Relaxed structures from a DFT study of the recoil ejection of SiH2 from the surface of initially bare Si(100), with buckled dimers (p(2×2)), then modified (added H: 10.2 per nm²)

They can include metastable forms, forms that only their symmetry keeps from distorting, and reference structures, such as a clean host or a free molecule. Many lattices were held, and may come from another functional. Learned potentials proposed many of the starting structures, and made any amorphous part.

A slab (28 H and 56 Si atoms), relaxed in r2SCAN with the first 32 atoms held:
84
Lattice="10.8715 0 0 0 10.8715 0 0 0 24.3" pbc="T T F"
H 0.814 0.797 2.007
H 6.227 0.815 2
H 1.92 1.904 2.007
H 7.338 1.927 2
H 3.515 3.532 2.007
H 8.969 3.509 2
H 4.622 4.638 2.007
H 10.08 4.62 2
H 6.25 6.233 2.007
H 0.791 6.251 2
H 7.356 7.339 2.007
H 1.903 7.362 2
H 3.533 8.945 2
H 8.951 8.968 2.007
H 4.644 10.056 2
H 10.057 10.074 2.007
Si 0 0 2.929
Si 5.436 0 2.929
Si 2.718 2.718 2.929
Si 8.154 2.718 2.929
Si 0 5.436 2.929
Si 5.436 5.436 2.929
Si 2.718 8.154 2.929
Si 8.154 8.154 2.929
Si 4.077 1.359 4.287
Si 9.513 1.359 4.287
Si 1.359 4.077 4.287
Si 6.795 4.077 4.287
Si 4.077 6.795 4.287
Si 9.513 6.795 4.287
Si 1.359 9.513 4.287
Si 6.795 9.513 4.287
Si 2.731 -0.001 5.641
Si 8.14 0.001 5.641
Si 5.455 2.712 5.647
Si 10.866 2.736 5.641
Si 8.155 5.421 5.647
Si 2.716 5.451 5.647
Si 0.005 8.137 5.641
Si 5.416 8.16 5.647
Si 1.385 1.389 6.96
Si 6.799 1.355 7.037
Si 4.11 4.107 6.97
Si 9.514 4.076 7.037
Si 1.357 6.796 7.037
Si 6.761 6.765 6.97
Si 4.072 9.518 7.037
Si 9.486 9.483 6.96
Si 0 0.001 8.227
Si 2.764 2.765 8.301
Si 8.107 8.107 8.301
Si 5.435 0 8.414
Si 8.18 2.692 8.411
Si 0 5.436 8.414
Si 5.435 5.436 8.389
Si 2.691 8.181 8.411
Si 9.59 1.282 9.708
Si 4.034 1.393 9.722
Si 1.393 4.034 9.723
Si 6.807 4.065 9.741
Si 4.064 6.807 9.741
Si 9.478 6.838 9.722
Si 6.837 9.479 9.722
Si 1.281 9.591 9.708
Si 2.21 0.504 10.93
Si 0.504 2.21 10.93
Si 10.367 8.663 10.93
Si 8.661 10.368 10.93
Si 5.538 2.597 11.063
Si 8.278 5.331 11.062
Si 2.59 5.543 11.062
Si 5.331 8.278 11.062
H 1.597 6.488 11.649
H 6.478 1.608 11.664
H 9.27 4.388 11.655
H 4.387 9.269 11.654
H 4.867 3.303 12.183
H 3.288 4.881 12.194
H 7.577 5.996 12.189
H 5.995 7.577 12.19
H 2.558 0.137 12.332
H 0.137 2.557 12.332
H 10.735 8.316 12.332
H 8.313 10.736 12.332
